Relaxed structures: Pbcm CaNb2O4(100) on I-42d CuAlTe2(001)

1 cell of CaNb2O4(100) on 2 of CuAlTe2(001), with [001] along [100]; the film is strained by +3.2% and +1.3% in the plane and −1.0% along its normal. The learned potential PET-MAD placed the film on the substrate, for up to three pairs of terminations. DFT then relaxed up to 6 Å on each side of the interface, with the rest of the substrate held and the rest of the film rigid, and the same atoms of each slab alone.

The interface (14 Al, 20 Ca, 14 Cu, 40 Nb, 80 O and 28 Te atoms), relaxed in r2SCAN+rVV10:
196
Lattice="6.0173 0 0 0 12.0345 0 0 0 64" pbc="T T F"
Te 4.414 4.869 7.639
Te 4.414 10.886 7.639
Cu 3.63 3.642 9.636
Cu 3.63 9.66 9.636
Al 5.474 5.573 9.731
Al 5.474 11.591 9.731
Te 4.419 1.603 11
Te 1.518 4.511 10.958
Te 4.419 7.62 11
Te 1.518 10.528 10.958
Al 0.026 3.001 12.505
Cu 2.993 6.016 12.457
Al 0.026 9.018 12.505
Cu 2.993 12.033 12.457
Te 1.504 1.451 13.986
Te 4.513 4.566 13.986
Te 1.504 7.468 13.986
Te 4.513 10.584 13.986
Cu 0 0 15.482
Al 3.009 3.009 15.482
Cu 0 6.017 15.482
Al 3.009 9.026 15.482
Te 4.566 1.504 16.977
Te 1.451 4.513 16.977
Te 4.566 7.522 16.977
Te 1.451 10.53 16.977
Al 3.009 0 18.472
Cu 0 3.009 18.472
Al 3.009 6.017 18.472
Cu 0 9.026 18.472
Te 1.504 1.558 19.967
Te 4.513 4.459 19.967
Te 1.504 7.575 19.967
Te 4.513 10.477 19.967
Al 0 0 21.462
Cu 3.009 3.009 21.462
Al 0 6.017 21.462
Cu 3.009 9.026 21.462
Te 4.459 1.504 22.957
Te 1.558 4.513 22.957
Te 4.459 7.522 22.957
Te 1.558 10.53 22.957
Al 0.03 3.028 24.439
Al 5.997 9.026 24.445
Cu 3.001 6.03 24.503
Cu 2.99 11.9 24.58
Te 1.626 1.581 25.927
Te 4.559 4.517 25.957
Te 1.578 7.626 26
Te 4.812 10.833 26.023
Al 2.46 10.069 26.597
Cu 0.608 5.412 27.044
Al 3.472 2.629 27.66
Cu 5.904 1.063 27.843
Te 1.374 10.935 28.723
Te 1.95 4.465 28.892
Nb 1.64 1.599 29.998
Nb 4.632 1.534 30.113
O 3.178 0.363 30.843
O 0.059 2.746 30.837
O 0.097 0.296 30.922
O 3.192 2.786 30.951
Ca 3.083 4.701 32.265
Ca 0.147 10.474 32.363
Nb 3.133 1.519 32.534
Nb 0.122 1.578 32.52
O 1.603 0.213 33.336
O 4.661 0.212 33.346
O 1.648 2.891 33.33
O 4.614 2.876 33.345
O 1.625 6.238 33.309
O 4.616 6.236 33.3
O 1.622 8.909 33.316
O 4.647 8.911 33.31
Nb 3.129 7.524 34.022
Nb 0.12 7.614 34.021
Ca 0.105 4.537 34.185
Ca 3.14 10.598 34.201
Nb 1.626 1.554 35.012
Nb 4.637 1.55 35.016
O 0.12 6.336 35.669
O 3.131 6.295 35.724
O 0.121 8.845 35.724
O 3.131 8.802 35.673
O 3.13 0.238 35.805
O 0.123 2.866 35.802
O 0.124 0.285 35.852
O 3.131 2.817 35.852
Nb 1.625 7.569 36.532
Nb 4.635 7.57 36.532
Ca 3.131 4.605 37.319
Ca 0.12 10.532 37.315
Nb 3.131 1.503 37.464
Nb 0.122 1.601 37.465
O 1.603 6.228 38.218
O 4.66 6.228 38.218
O 1.649 8.91 38.213
O 4.607 8.91 38.214
O 1.602 0.209 38.297
O 4.66 0.209 38.297
O 1.65 2.896 38.292
O 4.609 2.896 38.293
Nb 3.131 7.52 39.047
Nb 0.121 7.618 39.047
Ca 0.12 4.514 39.192
Ca 3.131 10.625 39.194
Nb 1.626 1.553 39.978
Nb 4.635 1.553 39.978
O 0.123 6.302 40.688
O 3.132 6.266 40.733
O 3.128 8.836 40.679
O 0.12 8.873 40.728
O 3.132 0.248 40.779
O 0.124 0.284 40.824
O 3.128 2.821 40.824
O 0.12 2.857 40.775
Nb 1.625 7.569 41.529
Nb 4.635 7.57 41.529
Ca 3.131 4.605 42.316
Ca 0.12 10.532 42.312
Nb 3.131 1.503 42.461
Nb 0.122 1.601 42.462
O 1.603 6.228 43.215
O 4.66 6.228 43.215
O 1.649 8.91 43.211
O 4.607 8.91 43.211
O 1.602 0.209 43.294
O 4.66 0.209 43.294
O 1.65 2.896 43.289
O 4.609 2.896 43.29
Nb 3.131 7.52 44.044
Nb 0.121 7.618 44.044
Ca 0.12 4.514 44.189
Ca 3.131 10.625 44.191
Nb 1.626 1.553 44.975
Nb 4.635 1.553 44.975
O 0.123 6.302 45.685
O 3.132 6.266 45.731
O 3.128 8.836 45.676
O 0.12 8.873 45.725
O 3.132 0.248 45.776
O 0.124 0.284 45.821
O 3.128 2.821 45.821
O 0.12 2.857 45.772
Nb 1.625 7.569 46.527
Nb 4.635 7.57 46.526
Ca 3.131 4.605 47.314
Ca 0.12 10.532 47.309
Nb 3.131 1.503 47.458
Nb 0.122 1.601 47.459
O 1.603 6.228 48.212
O 4.66 6.228 48.212
O 1.649 8.91 48.208
O 4.607 8.91 48.208
O 1.602 0.209 48.291
O 4.66 0.209 48.291
O 1.65 2.896 48.286
O 4.609 2.896 48.287
Nb 3.131 7.52 49.041
Nb 0.121 7.618 49.041
Ca 0.12 4.514 49.186
Ca 3.131 10.625 49.188
Nb 1.626 1.553 49.972
Nb 4.635 1.553 49.972
O 0.122 6.301 50.687
O 3.131 6.263 50.715
O 3.129 8.838 50.681
O 0.12 8.876 50.712
O 0.125 0.297 50.807
O 3.132 0.259 50.784
O 0.12 2.847 50.783
O 3.131 2.808 50.808
Nb 1.625 7.571 51.507
Nb 4.634 7.57 51.507
Ca 3.129 4.581 52.294
Ca 0.12 10.561 52.29
Nb 3.131 1.509 52.446
Nb 0.123 1.599 52.447
O 1.624 0.206 53.192
O 4.638 0.203 53.191
O 1.624 2.908 53.191
O 4.63 2.902 53.195
O 1.606 6.24 53.204
O 4.654 6.24 53.205
O 1.643 8.905 53.2
O 4.614 8.905 53.2
Ca 0.12 4.468 54.011
Nb 3.129 7.543 54.018
Nb 0.121 7.599 54.017
Ca 3.129 10.673 54.007
O 0.124 6.252 55.717
O 3.129 8.896 55.717
O 3.132 6.307 55.759
O 0.121 8.838 55.752
Nb 1.626 7.576 56.344
Nb 4.636 7.576 56.344

The strained slab of Pbcm CaNb2O4(100) alone (20 Ca, 40 Nb and 80 O atoms), relaxed in r2SCAN+rVV10:
140
Lattice="6.0173 0 0 0 12.0345 0 0 0 40.32" pbc="T T F"
Nb 1.639 1.554 7.039
Nb 4.648 1.554 7.039
O 3.143 0.308 7.697
O 0.135 2.8 7.698
O 0.134 0.243 7.779
O 3.143 2.865 7.78
Nb 3.143 1.522 9.403
Nb 0.134 1.585 9.403
Ca 3.143 4.61 9.409
Ca 0.134 10.532 9.407
O 1.614 0.212 10.246
O 4.672 0.212 10.246
O 1.663 2.895 10.246
O 4.623 2.895 10.246
O 1.643 6.23 10.221
O 4.642 6.229 10.221
O 1.633 8.913 10.221
O 4.652 8.912 10.22
Nb 3.143 7.53 10.935
Nb 0.135 7.612 10.935
Ca 0.134 4.533 11.117
Ca 3.143 10.609 11.117
Nb 1.639 1.554 11.913
Nb 4.647 1.554 11.913
O 0.134 6.335 12.582
O 3.143 6.292 12.628
O 3.143 8.807 12.582
O 0.134 8.851 12.627
O 3.143 0.244 12.705
O 0.134 2.863 12.705
O 0.135 0.287 12.751
O 3.143 2.82 12.751
Nb 1.638 7.571 13.44
Nb 4.648 7.572 13.439
Ca 3.143 4.607 14.227
Ca 0.133 10.534 14.222
Nb 3.143 1.505 14.371
Nb 0.135 1.604 14.372
O 1.616 6.23 15.125
O 4.673 6.231 15.125
O 1.662 8.912 15.12
O 4.62 8.912 15.121
O 1.615 0.211 15.204
O 4.673 0.211 15.204
O 1.663 2.898 15.199
O 4.621 2.898 15.2
Nb 3.144 7.522 15.954
Nb 0.134 7.62 15.954
Ca 0.133 4.516 16.099
Ca 3.143 10.627 16.101
Nb 1.639 1.555 16.885
Nb 4.648 1.555 16.885
O 0.136 6.304 17.595
O 3.144 6.268 17.641
O 3.14 8.838 17.587
O 0.133 8.876 17.635
O 3.145 0.25 17.686
O 0.137 0.286 17.731
O 3.141 2.823 17.731
O 0.132 2.859 17.682
Nb 1.638 7.571 18.437
Nb 4.648 7.572 18.436
Ca 3.143 4.607 19.224
Ca 0.133 10.534 19.219
Nb 3.143 1.505 19.368
Nb 0.135 1.604 19.369
O 1.616 6.23 20.122
O 4.673 6.231 20.122
O 1.662 8.912 20.118
O 4.62 8.912 20.118
O 1.615 0.211 20.201
O 4.673 0.211 20.201
O 1.663 2.898 20.196
O 4.621 2.898 20.197
Nb 3.144 7.522 20.951
Nb 0.134 7.62 20.951
Ca 0.133 4.516 21.096
Ca 3.143 10.627 21.098
Nb 1.639 1.555 21.882
Nb 4.648 1.555 21.882
O 0.136 6.304 22.592
O 3.144 6.268 22.638
O 3.14 8.838 22.584
O 0.133 8.876 22.632
O 3.145 0.25 22.683
O 0.137 0.286 22.728
O 3.141 2.823 22.728
O 0.132 2.859 22.679
Nb 1.638 7.571 23.434
Nb 4.648 7.572 23.434
Ca 3.143 4.607 24.221
Ca 0.133 10.534 24.216
Nb 3.143 1.505 24.365
Nb 0.135 1.604 24.366
O 1.616 6.23 25.119
O 4.673 6.231 25.12
O 1.662 8.912 25.115
O 4.62 8.912 25.115
O 1.615 0.211 25.198
O 4.673 0.211 25.198
O 1.663 2.898 25.193
O 4.621 2.898 25.194
Nb 3.144 7.522 25.948
Nb 0.134 7.62 25.948
Ca 0.133 4.516 26.093
Ca 3.143 10.627 26.095
Nb 1.639 1.555 26.879
Nb 4.648 1.555 26.879
O 0.135 6.303 27.594
O 3.143 6.265 27.622
O 3.142 8.84 27.588
O 0.132 8.878 27.619
O 0.138 0.299 27.715
O 3.145 0.261 27.691
O 0.133 2.849 27.69
O 3.143 2.81 27.715
Nb 1.638 7.573 28.414
Nb 4.646 7.572 28.414
Ca 3.142 4.583 29.201
Ca 0.133 10.563 29.197
Nb 3.144 1.511 29.354
Nb 0.135 1.601 29.354
O 1.636 0.209 30.099
O 4.65 0.205 30.099
O 1.637 2.91 30.098
O 4.642 2.905 30.102
O 1.619 6.242 30.111
O 4.666 6.242 30.112
O 1.656 8.907 30.107
O 4.627 8.907 30.107
Ca 0.133 4.47 30.918
Nb 3.141 7.546 30.925
Nb 0.133 7.602 30.924
Ca 3.141 10.675 30.914
O 0.137 6.254 32.624
O 3.142 8.899 32.624
O 3.145 6.309 32.666
O 0.134 8.84 32.659
Nb 1.639 7.578 33.251
Nb 4.649 7.578 33.251

The interface (14 Al, 20 Ca, 14 Cu, 40 Nb, 80 O and 28 Te atoms), relaxed in r2SCAN+rVV10:
196
Lattice="6.0173 0 0 0 12.0345 0 0 0 64" pbc="T T F"
Te 4.414 4.869 7.644
Te 4.414 10.886 7.644
Cu 3.63 3.642 9.642
Cu 3.63 9.66 9.642
Al 5.474 5.573 9.736
Al 5.474 11.591 9.736
Te 4.419 1.603 11.005
Te 1.518 4.511 10.963
Te 4.419 7.62 11.005
Te 1.518 10.528 10.963
Al 0.026 3.001 12.51
Cu 2.993 6.016 12.462
Al 0.026 9.018 12.51
Cu 2.993 12.033 12.462
Te 1.504 1.451 13.992
Te 4.513 4.566 13.992
Te 1.504 7.468 13.992
Te 4.513 10.584 13.992
Cu 0 0 15.486
Al 3.009 3.009 15.486
Cu 0 6.017 15.486
Al 3.009 9.026 15.486
Te 4.566 1.504 16.982
Te 1.451 4.513 16.982
Te 4.566 7.522 16.982
Te 1.451 10.53 16.982
Al 3.009 0 18.477
Cu 0 3.009 18.477
Al 3.009 6.017 18.477
Cu 0 9.026 18.477
Te 1.504 1.558 19.972
Te 4.513 4.459 19.972
Te 1.504 7.575 19.972
Te 4.513 10.477 19.972
Al 0 0 21.467
Cu 3.009 3.009 21.467
Al 0 6.017 21.467
Cu 3.009 9.026 21.467
Te 4.459 1.504 22.962
Te 1.558 4.513 22.962
Te 4.459 7.522 22.962
Te 1.558 10.53 22.962
Al 0.026 3.034 24.448
Al 6 9.014 24.439
Cu 3.003 6.027 24.513
Cu 2.985 11.906 24.579
Te 1.632 1.597 25.931
Te 4.56 4.519 25.975
Te 1.572 7.617 26.009
Te 4.822 10.823 25.992
Al 2.475 10.061 26.544
Cu 0.644 5.359 27.044
Al 3.493 2.612 27.699
Cu 5.902 1.206 27.869
Te 1.348 10.979 28.638
Te 1.965 4.447 28.927
Nb 4.59 1.409 30.148
Nb 1.6 1.613 30.051
O 3.071 0.275 30.949
O 5.978 2.755 30.902
O 0.131 0.271 30.958
O 3.212 2.735 30.963
Ca 4.549 4.507 31.799
Ca 1.597 10.58 31.832
Nb 0.083 1.532 32.58
Nb 3.096 1.52 32.599
O 4.594 6.282 33.26
O 1.587 8.803 33.269
O 4.595 8.814 33.349
O 1.586 0.23 33.368
O 4.6 0.266 33.422
O 1.592 2.796 33.408
O 4.597 2.83 33.365
O 1.588 6.277 33.354
Nb 0.083 7.543 33.997
Nb 3.092 7.544 33.997
Ca 1.584 4.614 34.845
Ca 4.599 10.476 34.849
Nb 1.587 1.496 35.041
Nb 4.599 1.567 35.044
O 0.059 6.241 35.734
O 3.116 6.241 35.734
O 0.107 8.85 35.732
O 3.069 8.851 35.733
O 0.066 0.19 35.856
O 3.111 0.19 35.856
O 0.103 2.872 35.855
O 3.074 2.871 35.855
Nb 1.589 7.498 36.581
Nb 4.596 7.596 36.582
Ca 4.595 4.492 36.727
Ca 1.588 10.603 36.729
Nb 0.084 1.531 37.513
Nb 3.093 1.531 37.513
O 4.598 6.28 38.222
O 1.585 8.815 38.214
O 1.59 0.226 38.314
O 4.595 2.835 38.31
O 1.59 6.244 38.268
O 4.595 8.852 38.263
O 4.599 0.262 38.359
O 1.586 2.799 38.358
Nb 0.083 7.547 39.064
Nb 3.093 7.548 39.064
Ca 4.595 10.511 39.847
Ca 1.589 4.583 39.851
Nb 1.588 1.481 39.996
Nb 4.597 1.58 39.996
O 0.061 6.206 40.75
O 0.107 8.888 40.745
O 3.065 8.889 40.746
O 0.06 0.188 40.828
O 3.118 0.187 40.829
O 0.108 2.874 40.824
O 3.066 2.874 40.825
O 3.118 6.207 40.75
Nb 1.589 7.498 41.578
Nb 4.596 7.596 41.579
Ca 4.595 4.492 41.724
Ca 1.588 10.603 41.726
Nb 0.084 1.531 42.51
Nb 3.093 1.531 42.51
O 4.598 6.28 43.219
O 1.585 8.815 43.211
O 1.59 0.226 43.311
O 4.595 2.835 43.307
O 1.59 6.244 43.265
O 4.595 8.852 43.26
O 4.599 0.262 43.356
O 1.586 2.799 43.355
Nb 0.083 7.547 44.061
Nb 3.093 7.548 44.061
Ca 1.589 4.583 44.848
Ca 4.595 10.511 44.844
Nb 1.588 1.481 44.993
Nb 4.597 1.58 44.993
O 0.061 6.206 45.747
O 3.118 6.207 45.747
O 0.107 8.888 45.742
O 3.065 8.889 45.743
O 0.06 0.188 45.825
O 3.118 0.187 45.826
O 0.108 2.874 45.821
O 3.066 2.874 45.822
Nb 1.589 7.498 46.575
Nb 4.596 7.596 46.576
Ca 4.595 4.492 46.721
Ca 1.588 10.603 46.723
Nb 0.084 1.531 47.507
Nb 3.093 1.531 47.507
O 4.598 6.28 48.217
O 1.585 8.815 48.208
O 1.59 0.226 48.308
O 4.595 2.835 48.304
O 1.59 6.244 48.263
O 4.595 8.852 48.257
O 4.599 0.262 48.353
O 1.586 2.799 48.352
Nb 0.083 7.547 49.059
Nb 3.093 7.548 49.058
Ca 1.589 4.583 49.846
Ca 4.595 10.511 49.841
Nb 1.588 1.481 49.99
Nb 4.597 1.58 49.99
O 0.07 6.208 50.729
O 3.109 6.208 50.73
O 0.099 8.889 50.725
O 3.075 8.889 50.725
O 0.064 0.21 50.834
O 3.115 0.21 50.835
O 0.104 2.854 50.833
O 3.071 2.853 50.832
Nb 1.587 7.518 51.536
Nb 4.596 7.58 51.536
Ca 4.596 4.471 51.716
Ca 1.589 10.631 51.715
Nb 0.083 1.535 52.535
Nb 3.092 1.535 52.535
O 1.585 0.251 53.216
O 4.592 2.819 53.218
O 1.588 6.265 53.212
O 4.597 6.279 53.2
O 1.586 8.823 53.192
O 4.595 8.837 53.208
O 4.597 0.266 53.293
O 1.585 2.805 53.293
Nb 0.083 7.551 54.008
Nb 3.091 7.552 54.008
Ca 1.586 4.585 54.641
Ca 4.602 10.518 54.633
O 0.155 6.222 55.749
O 3.028 6.222 55.75
O 0.017 8.881 55.745
O 3.16 8.883 55.745
Nb 4.596 7.491 56.366
Nb 1.59 7.621 56.366

The strained slab of Pbcm CaNb2O4(100) alone (20 Ca, 40 Nb and 80 O atoms), relaxed in r2SCAN+rVV10:
140
Lattice="6.0173 0 0 0 12.0345 0 0 0 40.32" pbc="T T F"
Nb 4.597 1.476 7.038
Nb 1.589 1.573 7.038
O 0.151 0.21 7.758
O 3.025 0.21 7.758
O 0.017 2.838 7.758
O 3.159 2.838 7.758
Ca 4.597 4.472 8.814
Ca 1.588 10.611 8.813
Nb 0.084 1.524 9.438
Nb 3.092 1.524 9.438
O 4.596 6.271 10.133
O 1.587 8.812 10.133
O 1.588 0.241 10.246
O 4.596 2.807 10.246
O 1.587 6.26 10.215
O 4.595 8.823 10.215
O 4.596 0.261 10.273
O 1.588 2.787 10.273
Nb 0.083 7.541 10.89
Nb 3.092 7.541 10.89
Ca 1.587 4.621 11.73
Ca 4.596 10.462 11.731
Nb 1.588 1.497 11.911
Nb 4.596 1.551 11.911
O 0.058 6.228 12.609
O 3.117 6.228 12.609
O 0.108 8.853 12.608
O 3.067 8.854 12.608
O 0.068 0.188 12.72
O 3.108 0.188 12.72
O 0.099 2.86 12.72
O 3.076 2.86 12.72
Nb 1.588 7.492 13.455
Nb 4.596 7.59 13.456
Ca 4.595 4.486 13.601
Ca 1.588 10.597 13.603
Nb 0.083 1.525 14.387
Nb 3.092 1.525 14.387
O 1.589 6.238 15.142
O 4.598 6.274 15.096
O 1.585 8.808 15.088
O 4.595 8.846 15.137
O 1.589 0.22 15.188
O 4.598 0.256 15.233
O 1.586 2.793 15.232
O 4.594 2.829 15.184
Nb 0.083 7.541 15.938
Nb 3.092 7.542 15.938
Ca 1.588 4.577 16.725
Ca 4.595 10.504 16.721
Nb 1.588 1.475 16.87
Nb 4.596 1.574 16.87
O 0.06 6.2 17.624
O 3.118 6.2 17.624
O 0.106 8.882 17.619
O 3.065 8.882 17.62
O 0.059 0.181 17.702
O 3.117 0.181 17.703
O 0.107 2.868 17.698
O 3.066 2.868 17.699
Nb 1.588 7.492 18.452
Nb 4.596 7.59 18.453
Ca 4.595 4.486 18.598
Ca 1.588 10.597 18.6
Nb 0.083 1.525 19.384
Nb 3.092 1.525 19.384
O 1.589 6.238 20.139
O 4.598 6.274 20.093
O 1.585 8.808 20.085
O 4.595 8.846 20.134
O 1.589 0.22 20.185
O 4.598 0.256 20.23
O 1.586 2.793 20.229
O 4.594 2.829 20.181
Nb 0.083 7.541 20.935
Nb 3.092 7.542 20.935
Ca 1.588 4.577 21.722
Ca 4.595 10.504 21.718
Nb 1.588 1.475 21.867
Nb 4.596 1.574 21.867
O 0.06 6.2 22.621
O 3.118 6.2 22.621
O 0.106 8.882 22.616
O 3.065 8.882 22.617
O 0.059 0.181 22.699
O 3.117 0.181 22.7
O 0.107 2.868 22.695
O 3.066 2.868 22.696
Nb 1.588 7.492 23.449
Nb 4.596 7.59 23.45
Ca 4.595 4.486 23.595
Ca 1.588 10.597 23.597
Nb 0.083 1.525 24.381
Nb 3.092 1.525 24.381
O 1.589 6.238 25.137
O 4.598 6.274 25.091
O 1.585 8.808 25.082
O 4.595 8.846 25.131
O 1.589 0.22 25.182
O 4.598 0.256 25.227
O 1.586 2.793 25.226
O 4.594 2.829 25.178
Nb 0.083 7.541 25.932
Nb 3.092 7.542 25.932
Ca 1.588 4.577 26.719
Ca 4.595 10.504 26.715
Nb 1.588 1.475 26.864
Nb 4.596 1.574 26.864
O 0.069 6.202 27.603
O 3.108 6.202 27.604
O 0.099 8.882 27.599
O 3.075 8.883 27.599
O 0.064 0.203 27.708
O 3.115 0.203 27.709
O 0.103 2.848 27.706
O 3.071 2.847 27.706
Nb 1.587 7.512 28.41
Nb 4.595 7.574 28.41
Ca 4.596 4.465 28.59
Ca 1.588 10.625 28.589
Nb 0.083 1.528 29.408
Nb 3.091 1.529 29.409
O 1.584 0.245 30.09
O 4.591 2.813 30.092
O 1.587 6.259 30.086
O 4.596 6.272 30.074
O 1.586 8.817 30.066
O 4.595 8.831 30.082
O 4.596 0.26 30.167
O 1.584 2.799 30.167
Nb 0.082 7.545 30.882
Nb 3.091 7.546 30.882
Ca 1.586 4.579 31.515
Ca 4.601 10.512 31.507
O 0.154 6.216 32.623
O 3.027 6.216 32.624
O 0.016 8.875 32.619
O 3.16 8.877 32.618
Nb 4.596 7.485 33.24
Nb 1.59 7.615 33.24
